Relaxed structures from a DFT study of these cases:
- bulk tetragonal (P4mm) BaTiO3; stress-free
- bulk CsCl-type RuAl; stress-free
- a shorted capacitor of tetragonal (P4mm) BaTiO3 (001) between Ru-ended RuAl(001) electrodes; 17 cation planes thick, ending in TiO2, CsCl-type RuAl strained to fit the film, abrupt single-domain model

They can include metastable forms, forms that only their symmetry keeps from distorting, and reference structures, such as a clean host or a free molecule. Many lattices were held, and may come from another functional. Learned potentials proposed many of the starting structures, and made any amorphous part.

A periodic stack of film and electrode (6 Al, 8 Ba, 26 O, 8 Ru and 9 Ti atoms), relaxed in r2SCAN+rVV10 with its third lattice vector free:
57
Lattice="3.9652 0 0 0 3.9652 0 0 0 45.7292" pbc="T T T"
Ba 0 0 0.014
O 1.983 0 1.971
O 0 1.983 1.971
Ti 1.983 1.983 2.073
O 1.983 1.983 3.946
Ba 0 0 4.034
O 1.983 0 6.003
O 0 1.983 6.003
Ti 1.983 1.983 6.108
O 1.983 1.983 7.978
Ba 0 0 8.064
O 1.983 0 10.038
O 0 1.983 10.038
Ti 1.983 1.983 10.144
O 1.983 1.983 12.014
Ba 0 0 12.099
O 1.983 0 14.074
O 0 1.983 14.074
Ti 1.983 1.983 14.18
O 1.983 1.983 16.049
Ba 0 0 16.134
O 1.983 0 18.108
O 0 1.983 18.108
Ti 1.983 1.983 18.213
O 1.983 1.983 20.084
Ba 0 0 20.17
O 1.983 0 22.146
O 0 1.983 22.146
Ti 1.983 1.983 22.252
O 1.983 1.983 24.123
Ba 0 0 24.208
O 1.983 0 26.181
O 0 1.983 26.181
Ti 1.983 1.983 26.282
Ba 0 0 28.242
O 1.983 1.983 28.158
O 1.983 0 30.154
O 0 1.983 30.154
Ti 1.983 1.983 30.269
Ru 1.983 0 32.208
Ru 0 1.983 32.208
Al 0 0 33.775
Al 1.983 1.983 33.795
Ru 1.983 0 35.342
Ru 0 1.983 35.342
Al 0 0 36.927
Al 1.983 1.983 36.927
Ru 1.983 0 38.517
Ru 0 1.983 38.517
Al 0 0 40.081
Al 1.983 1.983 40.078
Ru 1.983 0 41.661
Ru 0 1.983 41.661
O 1.983 0 43.703
O 0 1.983 43.703
Ti 1.983 1.983 43.758
O 1.983 1.983 45.655
